Relaxed structures: amorphous SiO2/HfO2 with an oxide layer of 75% Nb and 25% Ce

Each slab has the added oxide between SiO2 below and HfO2 above. Learned potentials melted, quenched and relaxed it. DFT then relaxed only its middle, for up to 12 steps.

A slab (Ce2Hf24Nb6O115Si24), relaxed in r2SCAN:
171
Lattice="10.5 0 0 0 10.5 0 0 0 30" pbc="T T F"
O 3.533 9.895 5.329
O 1.272 0.677 5.418
O 3.287 2.171 5.385
O 3.229 7.18 5.678
O 9.991 2.781 5.772
Si 2.821 0.724 5.932
O 2.45 4.68 5.895
O 9.232 0.253 6.121
O 5.011 3.895 6.072
Si 0.002 1.269 6.179
O 7.404 2.807 6.228
Si 3.462 3.5 6.291
Si 3.416 8.642 6.359
Si 2.376 6.126 6.59
Si 8.826 3.444 6.699
O 8.62 5.064 6.798
O 0.836 6.633 6.751
Si 6.089 3.212 7.076
O 1.993 8.897 7.155
O 7.237 9.408 7.246
O 4.726 8.61 7.292
Si 8.752 9.887 7.42
O 3.221 0.674 7.538
O 6.768 6.92 7.492
O 9.786 8.64 7.593
O 0.48 1.343 7.738
Si 0.744 7.982 7.682
O 5.498 1.942 7.898
O 3.233 3.182 7.891
Si 7.53 5.58 7.914
Si 6.188 8.374 7.91
O 6.457 4.384 8.127
O 3.021 6.167 8.104
O 9.069 2.975 8.241
Si 3.953 1.817 8.44
O 8.807 0.345 8.739
Si 9.789 1.639 8.799
O 1.105 7.567 9.213
O 8.312 5.856 9.315
Si 2.488 6.733 9.51
O 6.034 8.437 9.531
O 3.648 1.567 9.993
O 3.552 7.755 10.133
O 10.349 1.917 10.283
O 2.21 5.407 10.389
Si 4.898 8.434 10.709
Si 8.804 6.359 10.757
O 8.663 7.982 10.812
O 10.292 5.893 11.098
O 4.666 9.985 11.1
Si 3.721 0.745 11.4
O 8.953 0.202 11.523
Si 9.568 1.675 11.677
O 6.046 3.804 11.679
Si 1.22 5.444 11.665
O 8.54 2.915 11.862
O 7.941 5.593 11.939
Si 8.627 9.174 11.922
O 5.241 7.629 12.07
O 2.381 0.222 12.154
Si 7.505 4.077 12.294
O 1.091 4 12.388
O 4.385 1.802 12.466
O 1.874 6.566 12.62
O 7.188 9.23 12.606
O 0.005 1.713 13.02
O 3.732 4.735 13.042
O 9.789 8.74 12.995
Nb 4.916 3.433 13.212
Si 0.75 3.064 13.653
Nb 6.18 8.032 13.778
O 7.088 3.861 13.9
Nb 3.105 6.557 14.08
Ce 1.685 10.259 14.149
O 2.106 2.331 14.23
O 10.331 6.555 14.423
Si 9.47 7.888 14.366
O 2.655 8.368 14.432
O 4.986 6.628 14.458
O 7.886 7.529 14.501
O 10.363 3.796 14.765
O 5.458 9.301 14.81
O 4.545 2.953 15.068
O 3.489 0.505 15.42
O 2.27 5.599 15.375
O 9.98 9.03 15.422
Si 3.221 2.112 15.472
Hf 8.176 3.766 15.746
O 0.776 0.584 16.077
Nb 0.334 5.67 16.144
O 8.939 5.375 16.416
O 9.243 2.332 16.584
O 6.085 1.053 16.837
O 2.399 2.468 16.795
Hf 5.113 9.936 16.765
O 0.479 7.232 16.956
Nb 0.233 9.384 17.175
O 6.997 3.726 17.303
O 6.68 8.893 17.316
Nb 0.585 2.203 17.4
O 2.037 9.179 17.449
O 0.853 4.385 17.547
O 10.058 0.54 18.214
Ce 7.658 1.363 18.259
O 9.52 8.76 18.492
O 6.332 6.441 18.722
O 4.386 9.739 18.728
O 3.638 3.511 18.855
O 3.659 6.599 18.907
Hf 7.547 8.094 18.923
Hf 7.532 4.801 18.995
O 8.83 6.351 19.001
O 8.779 3.119 19.056
O 0.977 2.331 19.188
Hf 2.399 4.993 19.201
Hf 2.62 8.482 19.335
O 1.284 6.954 19.558
O 7.545 10.109 19.642
O 6.072 1.631 19.784
O 1.235 9.668 20.095
Hf 9.847 9.977 20.319
Hf 4.679 2.988 20.413
O 6.106 4.547 20.365
Hf 5.067 6.49 20.375
Hf 10.11 3.089 20.543
O 0.892 4.67 20.507
Hf 10.148 6.407 20.514
O 6.22 8.218 20.508
Hf 5.377 10.187 20.466
O 3.908 1.169 20.992
O 9.244 1.281 20.981
O 8.89 4.75 20.984
O 3.607 4.894 20.964
O 9.102 8.187 20.964
O 3.769 8.314 20.966
O 4.943 3.012 22.606
O 10.196 3.007 22.622
O 4.944 6.514 22.602
O 10.195 6.509 22.622
O 4.942 10.015 22.605
O 10.194 10.005 22.619
O 2.418 3.012 22.804
O 7.669 3.015 22.811
O 2.415 6.512 22.799
O 7.671 6.517 22.811
O 2.415 10.009 22.801
O 7.668 10.019 22.812
Hf 3.535 1.262 23.087
Hf 8.786 1.265 23.106
Hf 3.534 4.764 23.086
Hf 8.786 4.765 23.107
Hf 3.534 8.262 23.084
Hf 8.786 8.268 23.105
Hf 0.955 3.009 24.201
Hf 6.196 3.016 24.194
Hf 0.954 6.51 24.201
Hf 6.196 6.517 24.191
Hf 0.953 10.008 24.199
Hf 6.194 10.017 24.194
O 2.105 1.259 24.618
O 4.904 1.269 24.562
O 7.346 1.268 24.628
O 10.163 1.259 24.575
O 2.101 4.763 24.619
O 4.903 4.769 24.56
O 7.343 4.767 24.623
O 10.158 4.758 24.579
O 2.102 8.257 24.619
O 4.903 8.267 24.558
O 7.343 8.268 24.624
O 10.158 8.265 24.578

A slab (Ce2Hf24Nb6O115Si24), relaxed in r2SCAN:
171
Lattice="10.5 0 0 0 10.5 0 0 0 30" pbc="T T F"
O 6.418 1.572 5.396
O 6.151 4.342 5.422
O 4.098 6.416 5.397
O 1.29 6.825 5.442
O 9.166 7.465 5.542
O 8.534 3.008 5.569
O 7.341 9.453 5.703
O 0.769 2.7 5.968
Si 6.956 3.012 5.966
O 10.021 4.987 6.031
Si 5.498 5.743 6.03
O 6.619 6.899 5.974
O 4.811 10.078 5.961
Si 2.75 7.057 6.136
Si 6.309 0.128 6.156
Si 10.364 6.546 6.172
Si 7.791 7.989 6.256
O 2.642 0.963 6.426
Si 9.867 3.431 6.377
O 2.774 8.665 6.367
Si 3.431 10.082 6.79
Si 2.055 2.389 6.925
O 3.116 3.634 6.945
O 5.06 5.32 7.536
O 2.64 6.227 7.53
O 6.863 2.955 7.599
O 6.517 0.387 7.741
O 10.346 6.828 7.783
Si 3.524 4.917 7.889
O 8.091 8.083 7.864
O 9.66 3.035 7.952
O 3.594 10.123 8.397
O 1.585 2.335 8.483
Si 6.589 1.735 8.626
Si 9.029 7.041 8.703
O 8.13 5.674 8.877
Si 0.195 2.801 9.156
O 5.225 1.964 9.493
O 3.398 4.942 9.498
O 7.752 1.498 9.748
O 4.185 7.664 9.678
Si 3.738 9.26 9.79
O 0.162 4.209 9.968
O 9.647 7.549 10.114
O 10.404 1.621 10.203
Si 7.287 5.662 10.327
Si 4.226 6.116 10.299
O 5.692 5.318 10.363
O 2.383 9.51 10.626
O 4.835 10.111 10.637
O 7.093 7.204 10.814
Si 4.981 1.2 10.914
O 7.685 9.682 11.038
Si 7.69 0.779 11.212
O 8.283 4.72 11.252
Si 9.931 4.496 11.393
O 3.784 1.934 11.738
O 3.457 6.305 11.704
Si 10.086 7.423 11.68
Si 10.362 1.634 11.822
O 6.298 1.303 11.857
Si 7.483 8.337 11.883
O 0.037 5.885 11.96
O 0.639 8.522 12.098
Si 1.76 9.677 12.12
O 8.888 1.12 12.218
O 1.029 0.649 12.336
O 10.379 3.208 12.304
O 8.81 7.783 12.617
O 6.416 8.541 13.086
Si 3.009 6.028 13.231
O 2.747 9.382 13.349
Nb 3.829 2.857 13.418
O 2.825 4.414 13.356
O 5.509 3.342 13.87
O 6.841 5.804 14.024
O 1.813 6.774 13.982
O 4.31 6.519 14.092
Nb 5.951 7.385 14.495
O 3.097 1.815 14.691
O 8.033 2.771 15.223
Nb 6.901 4.162 15.17
Ce 2.582 8.4 15.296
O 4.84 8.491 15.667
O 8.719 8.858 15.938
O 8.478 5.048 15.999
O 2.342 10.356 16.119
O 9.607 1.095 16.153
O 6.768 7.088 16.247
O 0.442 4.189 16.515
Hf 8.956 6.944 16.465
O 5.801 3.976 16.599
Nb 2.751 1.611 16.683
O 3.223 3.511 16.735
Hf 9.364 3.133 16.869
O 3.269 6.818 16.887
O 0.566 7.238 16.924
Nb 8.592 10.395 17.044
O 6.88 0.514 17.14
Hf 1.772 5.392 17.308
O 1.2 1.64 17.616
Hf 5.126 7.612 17.558
O 4.137 1.373 17.789
Hf 4.696 3.611 18.277
O 8.835 6.917 18.354
O 8.524 4.003 18.522
O 5.289 5.748 18.486
O 4.074 9.051 18.47
O 9.216 1.684 18.557
O 9.406 9.475 18.643
O 6.554 8.873 18.705
O 2.846 4.542 18.792
Hf 5.546 0.334 18.936
O 0.501 5.604 19.035
Hf 0.374 7.823 19.044
O 6.094 2.345 19.084
Nb 0.418 0.989 19.406
O 1.397 9.781 19.434
O 1.366 2.354 20.011
Hf 8.765 5.518 19.958
O 2.028 7.343 19.986
O 7.244 0.378 20.148
Hf 7.964 2.458 20.12
Hf 7.968 8.906 20.123
Hf 3.193 9.007 20.279
Hf 5.639 5.78 20.449
O 7.249 6.999 20.403
O 7.154 4.344 20.537
O 4.417 0.183 20.631
Ce 1.837 4.557 20.595
O 4.352 4.193 20.717
O 9.69 7.569 20.677
O 9.774 0.624 20.822
O 9.842 3.997 20.83
O 4.56 7.496 20.818
O 3.093 2.24 22.419
O 8.342 2.24 22.422
O 3.093 5.742 22.419
O 8.342 5.741 22.421
O 3.093 9.24 22.419
O 8.343 9.238 22.421
O 0.37 2.237 22.621
O 5.622 2.239 22.617
O 0.37 5.737 22.619
O 5.622 5.739 22.616
O 0.371 9.238 22.618
O 5.621 9.24 22.615
Hf 4.51 0.49 22.903
Hf 9.76 0.485 22.906
Hf 4.51 3.99 22.902
Hf 9.758 3.987 22.907
Hf 4.509 7.489 22.901
Hf 9.758 7.487 22.906
Hf 1.846 2.237 24.006
Hf 7.095 2.238 24.006
Hf 1.846 5.736 24.006
Hf 7.096 5.738 24.006
Hf 1.847 9.236 24.005
Hf 7.094 9.238 24.005
O 0.701 0.486 24.431
O 3.143 0.489 24.375
O 5.95 0.49 24.428
O 8.392 0.488 24.379
O 0.701 3.987 24.434
O 3.141 3.989 24.374
O 5.95 3.99 24.43
O 8.391 3.99 24.38
O 0.702 7.487 24.431
O 3.142 7.489 24.377
O 5.951 7.49 24.428
O 8.392 7.489 24.381

A slab (Ce2Hf24Nb6O115Si24), relaxed in r2SCAN:
171
Lattice="10.5 0 0 0 10.5 0 0 0 30" pbc="T T F"
O 5.259 4.156 5.448
O 2.559 4.74 5.379
O 4.433 6.752 5.392
O 10.474 4.151 5.716
Si 4.066 5.213 5.826
O 2.59 8.597 5.825
O 5.955 1.586 5.933
O 5.133 9.379 5.888
O 7.864 3.404 6.126
O 10.284 9.016 6.104
Si 4.122 8.143 6.232
Si 6.244 3.152 6.313
Si 1.242 4.993 6.33
O 0.971 6.608 6.362
O 7.634 10.082 6.39
Si 6.064 0.06 6.547
Si 1.165 8.214 6.533
Si 9.262 3.897 6.791
Si 8.955 9.348 7.029
O 3.843 5.244 7.425
O 9.126 5.378 7.432
O 8.441 7.936 7.603
O 4.256 7.725 7.83
O 5.896 3.523 7.859
O 1.379 4.453 7.882
O 5.434 0.229 8.047
O 9.848 2.943 8.005
O 1.408 8.662 8.066
O 6.817 6.023 8.206
O 9.446 10.3 8.243
Si 8.358 6.497 8.283
Si 3.867 6.323 8.619
Si 6.134 4.733 8.92
Si 0.545 3.571 8.979
O 2.542 6.63 9.413
Si 1.664 7.978 9.505
O 4.902 5.598 9.603
O 7.443 10.142 9.596
Si 5.882 10.433 9.555
Si 8.961 0.091 9.79
O 1.465 2.514 9.779
O 8.525 6.352 9.867
O 0.293 7.287 10.048
O 10.464 4.581 10.139
O 6.534 3.824 10.215
O 5.24 9.141 10.284
O 5.653 1.271 10.372
O 9.126 1.574 10.486
O 3.908 3.164 10.471
Si 9.922 6.035 10.573
O 2.05 8.89 10.749
Si 5.442 2.777 10.828
Si 2.536 2.5 11.018
O 9.449 9.592 11.036
O 2.839 0.964 11.476
Si 5.555 8.788 11.848
Si 8.942 1.968 12.119
O 9.768 6.385 12.134
O 4.985 7.347 12.212
O 7.134 8.807 12.21
O 2.041 3.315 12.318
O 5.616 2.703 12.432
Si 8.508 9.62 12.423
O 8.161 3.333 12.461
Ce 1.04 8.04 12.51
O 8.139 0.669 12.72
O 4.811 9.97 12.679
Si 3.376 0.192 12.785
O 2.571 6.578 12.785
O 10.405 1.996 12.85
O 7.215 5.616 12.987
Si 4.11 6.501 13.27
O 4.762 5.017 13.443
O 2.349 9.619 13.439
Si 0.895 3.15 13.466
O 9.479 8.972 13.537
Nb 6.396 3.989 13.562
O 0.085 4.536 13.58
Nb 8.944 5.438 13.76
O 3.554 1.321 13.955
O 0.94 7.708 14.748
O 4.205 7.195 14.769
O 8.023 4.088 14.884
O 1.447 2.961 14.959
O 8.848 6.66 15.121
O 5.668 3.049 15.162
Nb 4.387 1.771 15.534
Nb 9.736 8.6 15.656
Ce 2.497 8.832 15.719
O 5.273 0.204 15.917
O 8.047 9.417 16.046
O 0.495 9.879 15.989
O 3.353 4.821 16.237
O 6.262 5.485 16.301
O 10.252 4.777 16.398
Nb 4.585 6.184 16.52
Hf 1.537 4.049 16.683
O 3.012 1.838 16.761
Hf 8.351 4.843 16.821
O 3.036 7.51 17.033
O 5.708 7.958 17.145
Hf 6.515 9.72 17.219
O 10.04 7.709 17.271
O 8.628 3.432 18.201
O 1.265 2.95 18.36
O 4.711 0.122 18.523
O 1.345 5.449 18.479
O 4.838 5.735 18.53
O 8.037 5.971 18.54
O 8.485 0.634 18.559
O 4.508 3.008 18.556
O 1.183 0.558 18.772
Hf 3.076 1.716 18.845
Hf 9.998 1.922 18.948
Hf 0.267 7.071 19.015
Hf 6.285 7.016 19.059
O 7.073 8.928 19.063
O 1.817 8.177 19.446
Hf 4.653 4.274 20.097
Hf 8.215 4.493 20.147
O 4.829 8.134 20.086
O 9.851 8.679 20.056
Hf 1.383 4.409 20.246
Hf 8.358 10.015 20.193
O 6.555 3.541 20.305
Hf 1.144 9.781 20.265
Nb 4.902 9.906 20.262
O 2.888 3.006 20.434
O 9.98 3.302 20.387
O 3.127 0.273 20.603
O 10.162 5.871 20.604
O 10.006 0.691 20.713
O 3.022 5.555 20.741
O 6.651 6.043 20.737
O 6.503 0.357 20.762
O 1.292 4.627 22.363
O 4.794 4.627 22.363
O 8.295 4.627 22.362
O 1.294 9.876 22.365
O 4.792 9.876 22.364
O 8.296 9.876 22.365
O 1.294 1.901 22.557
O 4.794 1.902 22.559
O 8.291 1.902 22.556
O 1.293 7.153 22.555
O 4.793 7.153 22.558
O 8.293 7.152 22.556
Hf 3.043 0.787 22.847
Hf 6.542 0.787 22.848
Hf 10.042 0.787 22.846
Hf 3.043 6.038 22.845
Hf 6.543 6.038 22.846
Hf 10.042 6.037 22.845
Hf 1.294 3.373 23.946
Hf 4.794 3.373 23.946
Hf 8.293 3.374 23.946
Hf 1.293 8.623 23.947
Hf 4.794 8.623 23.948
Hf 8.294 8.623 23.948
O 3.042 4.667 24.319
O 6.545 4.667 24.319
O 10.042 4.668 24.319
O 3.043 9.917 24.323
O 6.543 9.916 24.322
O 10.044 9.918 24.322
O 3.043 2.226 24.372
O 6.543 2.225 24.375
O 10.042 2.226 24.369
O 3.042 7.475 24.371
O 6.544 7.475 24.373
O 10.044 7.475 24.371

A slab (Ce2Hf24Nb6O115Si24), relaxed in r2SCAN:
171
Lattice="10.5 0 0 0 10.5 0 0 0 30" pbc="T T F"
O 8.712 0.802 5.475
O 3.571 0.845 5.642
O 0.924 1.578 5.59
O 3.072 6.178 5.631
O 9.361 3.34 5.717
O 2.744 3.464 5.731
O 8.337 8.736 5.917
O 6.132 10.405 5.873
O 0.664 5.128 6.039
Si 9.87 1.815 6.055
O 8.807 6.131 6.127
O 4.128 8.732 6.101
Si 2.43 1.911 6.159
Si 7.721 10.218 6.219
Si 2.249 4.91 6.279
Si 4.583 10.281 6.4
Si 9.651 4.77 6.461
Si 3.612 7.319 6.687
Si 8.448 7.494 6.957
O 4.711 6.505 7.566
O 9.931 1.533 7.659
O 7.008 7.413 7.651
O 2.352 7.602 7.697
O 2.51 1.845 7.786
O 7.852 10.403 7.831
O 2.392 4.998 7.904
O 4.439 0.126 8.003
O 9.295 4.494 8.034
O 9.434 7.773 8.235
O 7.606 2.42 8.327
O 6.715 4.896 8.415
Si 6.062 6.389 8.426
Si 8.604 1.15 8.512
Si 2.115 6.365 8.736
Si 3.667 1.329 8.805
Si 7.96 3.932 8.786
O 4.771 2.489 9.181
O 0.679 6.583 9.428
Si 10.356 7.972 9.512
O 0.683 9.384 9.603
O 2.914 0.344 9.829
O 5.754 6.88 9.908
O 9.177 0.918 10.005
O 3.027 6.51 10.069
O 8.378 3.913 10.338
Si 1.758 10.107 10.619
O 2.799 2.814 10.811
Si 4.428 2.586 10.895
O 9.569 7.909 10.924
O 7.035 0.564 11.198
Si 5.567 7.296 11.438
O 2.37 8.818 11.424
O 5.664 8.917 11.437
Si 8.572 0.834 11.501
O 0.326 3.407 11.487
Si 2.722 7.219 11.499
O 1.187 0.826 11.589
O 4.644 1.08 11.586
Si 9.232 3.663 11.685
Si 1.589 2.426 11.824
O 5.004 3.681 11.912
Si 5.758 10.452 11.935
O 6.536 6.263 12.209
O 4.164 7.018 12.217
O 8.719 2.232 12.308
Si 9.498 8.51 12.409
O 9.167 10.1 12.377
O 1.643 6.488 12.454
O 8.896 4.978 12.566
Si 7.853 6.104 13.114
O 8.387 7.635 13.143
O 2.153 2.752 13.333
O 0.258 8.429 13.45
O 5.995 10.306 13.534
Ce 4.457 4.013 14.059
Nb 1.409 6.626 14.385
O 5.35 2.302 14.547
O 1.339 0.496 14.634
O 7.444 5.739 14.608
O 2.831 5.531 14.719
O 10.216 2.951 14.78
O 10.38 5.877 14.982
Hf 0.104 9.563 15.139
Nb 1.345 2.26 15.191
Nb 5.765 0.312 15.344
O 8.886 0.243 15.459
O 4.081 0.317 15.721
O 1.658 8.128 15.662
O 3.087 2.938 15.857
O 9.163 8.081 15.915
Hf 8.603 6.129 16.201
Ce 8.803 2.367 16.441
O 5.392 4.298 16.414
O 8.217 4.215 16.617
O 6.426 9.378 16.557
O 6.369 1.641 16.71
O 0.583 1.781 16.915
Nb 4.535 2.445 17.018
O 6.741 6.591 17.132
Hf 8.409 9.497 17.07
O 1.015 4.582 17.237
O 0.194 9.706 17.24
Hf 1.968 8.755 17.712
O 3.919 9.064 18.02
Nb 5.762 5.166 18.092
O 3.931 1.222 18.191
O 8.759 0.563 18.345
O 9.447 6.111 18.296
O 4.386 6.501 18.446
Hf 5.777 8.173 18.381
O 4.261 3.712 18.481
O 9.557 3.1 18.64
O 7.896 8.535 18.706
Nb 0.291 4.685 18.801
Hf 0.331 1.096 18.869
O 1.671 7.316 18.893
O 6.902 4.105 19.095
O 1.85 10.256 19.208
O 1.442 2.628 19.416
O 5.939 9.819 19.596
O 6.538 6.699 19.703
Hf 3.875 10.322 19.825
O 1.752 5.016 20.068
Hf 8.465 6.855 20.052
Hf 8.206 3.074 20.224
Hf 3.14 3.321 20.183
Hf 3.118 6.625 20.153
Hf 7.894 10.329 20.191
O 7.012 1.572 20.409
O 9.604 1.342 20.605
O 9.312 4.984 20.624
O 4.002 8.408 20.629
O 4.089 1.6 20.706
O 4.229 5.001 20.701
O 9.252 8.594 20.709
O 2.978 3.245 22.298
O 8.232 3.264 22.298
O 2.983 6.734 22.304
O 8.235 6.763 22.297
O 2.977 10.258 22.307
O 8.229 10.252 22.306
O 0.255 3.256 22.5
O 5.507 3.254 22.486
O 0.262 6.757 22.497
O 5.508 6.751 22.487
O 0.256 10.254 22.512
O 5.502 10.255 22.502
Hf 4.386 1.506 22.788
Hf 9.643 1.506 22.79
Hf 4.387 5.001 22.782
Hf 9.642 5.009 22.783
Hf 4.394 8.5 22.785
Hf 9.642 8.504 22.795
Hf 1.726 3.252 23.887
Hf 6.971 3.259 23.878
Hf 1.726 6.748 23.889
Hf 6.976 6.754 23.878
Hf 1.727 10.252 23.896
Hf 6.974 10.256 23.886
O 8.263 5.013 24.249
O 0.576 1.507 24.32
O 3.017 1.505 24.264
O 5.824 1.511 24.311
O 8.262 1.513 24.252
O 0.573 5.007 24.316
O 3.016 4.992 24.258
O 5.821 5.005 24.308
O 0.578 8.499 24.326
O 3.018 8.496 24.252
O 5.827 8.502 24.31
O 8.266 8.505 24.262

A slab (Ce2Hf24Nb6O115Si24), relaxed in r2SCAN:
171
Lattice="10.5 0 0 0 10.5 0 0 0 30" pbc="T T F"
O 4.519 5.859 5.303
O 6.736 7.377 5.442
O 4.384 8.617 5.404
O 4.951 3.143 5.637
O 5.227 0.574 5.839
O 8.844 5.83 5.78
Si 5.155 7.275 5.825
O 8.979 3.137 5.979
O 2.621 10.382 6.091
O 0.638 4.596 6.236
Si 4.517 4.554 6.294
Si 4.161 9.939 6.311
Si 8.043 7.101 6.376
O 9.036 8.365 6.438
O 8.569 0.456 6.485
O 1.422 2.11 6.546
Si 9.541 4.578 6.495
Si 5.426 1.963 6.654
Si 8.461 1.982 7.001
O 3.075 4.313 6.987
Si 1.598 0.597 7.127
Si 1.624 3.633 7.101
O 6.899 2.22 7.22
Si 9.264 9.726 7.275
O 0.322 10.137 7.32
O 5.689 4.797 7.4
O 5.017 7.252 7.452
O 7.51 6.721 7.874
O 4.508 1.939 8.008
O 4.37 9.854 7.95
O 9.303 4.631 8.129
Si 6.006 6.187 8.173
O 9.339 2.092 8.382
O 2.257 0.732 8.605
O 1.1 3.578 8.654
O 8.564 9.489 8.742
Si 3.866 0.668 8.792
Si 10.008 3.449 9.014
O 5.686 6.115 9.694
O 4.214 0.557 10.326
Si 8.947 9.733 10.367
O 9.691 3.372 10.587
O 8.985 0.814 10.742
O 10.336 8.976 10.788
Si 5.894 5.677 11.184
O 6.522 4.169 11.3
O 7.858 9.148 11.451
Si 9.57 2.072 11.583
Si 4.807 0.11 11.742
O 4.428 5.797 11.843
O 5.196 9.061 11.796
O 6.079 1.111 12.018
O 4.082 2.934 12.003
O 6.892 6.655 11.956
O 0.53 1.679 12.12
O 0.895 6.893 12.151
Si 0.525 8.488 12.193
O 1.917 9.286 12.444
Nb 5.795 2.925 12.501
O 8.587 2.506 12.833
Nb 6.765 8.356 12.774
O 3.716 0.48 12.905
Ce 2.095 2.644 13.136
O 0.856 4.394 13.154
Si 1.21 5.941 13.449
Si 4.312 5.79 13.456
O 10.13 8.81 13.495
Si 2.626 10.027 13.686
O 5.077 4.411 13.874
O 2.791 5.894 13.867
O 5.111 7.101 14
O 7.913 7.724 14.164
O 5.954 9.351 14.318
O 6.598 2.637 14.356
Si 8.259 2.654 14.442
O 1.782 0.626 14.521
O 0.519 6.638 14.722
O 3.327 8.985 14.702
O 3.048 2.971 14.993
Si 4.82 8.408 14.999
O 8.785 4.046 15.071
Nb 9.527 7.825 15.103
O 8.781 1.454 15.356
Hf 4.966 3.274 15.749
O 4.69 1.041 15.831
O 4.937 5.183 16.311
O 9.016 6.404 16.266
O 9.535 9.209 16.353
Si 8.917 4.812 16.536
O 4.909 7.965 16.535
Ce 2.29 1.422 16.678
Hf 9.006 0.528 17.076
O 6.391 2.406 17.097
O 0.436 0.832 17.388
O 3.779 2.902 17.445
O 10.162 4.222 17.413
O 7.549 4.605 17.355
O 7.034 10.228 17.433
Nb 5.434 0.733 17.497
Nb 5.231 6.319 17.743
O 3.565 0.039 17.906
O 6.716 7.203 18.341
O 1.601 8.645 18.677
O 8.706 2.049 18.758
O 3.756 6.878 18.761
Hf 7.093 3.432 18.912
O 5.393 4.648 18.956
O 2.042 4.837 18.999
O 1.824 2.362 19.13
O 9.22 7.566 19.079
O 8.994 10.05 19.086
O 5.423 1.87 19.223
Hf 0.23 3.868 19.302
Hf 3.554 8.867 19.278
O 5.435 9.621 19.348
Hf 3.644 3.62 19.444
Hf 7.325 8.812 19.377
Nb 0.033 8.889 19.57
O 8.584 4.601 19.814
Hf 8.8 1.185 20.638
Hf 2.312 6.173 20.633
O 3.395 10.41 20.648
O 0.336 5.366 20.691
Hf 9.004 6.315 20.689
O 0.278 10.456 20.692
Hf 5.336 0.731 20.834
Hf 1.872 1.222 20.762
O 7.223 10.401 20.866
O 0.052 2.519 21.039
O 7.224 2.491 21.026
O 3.61 4.901 21.03
O 7.437 7.691 21.027
O 3.352 7.897 21.044
O 3.674 2.342 21.112
O 0.173 7.829 21.114
O 1.916 1.342 22.785
O 5.408 1.34 22.787
O 8.903 1.34 22.787
O 1.913 6.598 22.761
O 5.406 6.594 22.765
O 8.905 6.595 22.762
O 1.913 3.869 22.971
O 5.408 3.867 22.981
O 8.909 3.866 22.976
O 1.915 9.125 22.959
O 5.418 9.123 22.962
O 8.913 9.124 22.96
Hf 0.164 8.009 23.239
Hf 3.664 8.006 23.241
Hf 7.163 8.005 23.243
Hf 0.161 2.754 23.268
Hf 3.66 2.751 23.273
Hf 7.158 2.752 23.274
Hf 1.912 5.347 24.349
Hf 1.916 0.085 24.363
Hf 5.415 0.085 24.366
Hf 8.913 0.084 24.365
Hf 5.408 5.347 24.357
Hf 8.91 5.346 24.352
O 0.162 1.38 24.738
O 3.662 1.379 24.747
O 7.158 1.381 24.748
O 0.16 6.639 24.711
O 3.658 6.638 24.718
O 7.158 6.639 24.719
O 0.163 4.199 24.786
O 3.657 4.196 24.793
O 7.16 4.199 24.791
O 0.165 9.436 24.777
O 3.666 9.435 24.777
O 7.167 9.436 24.782
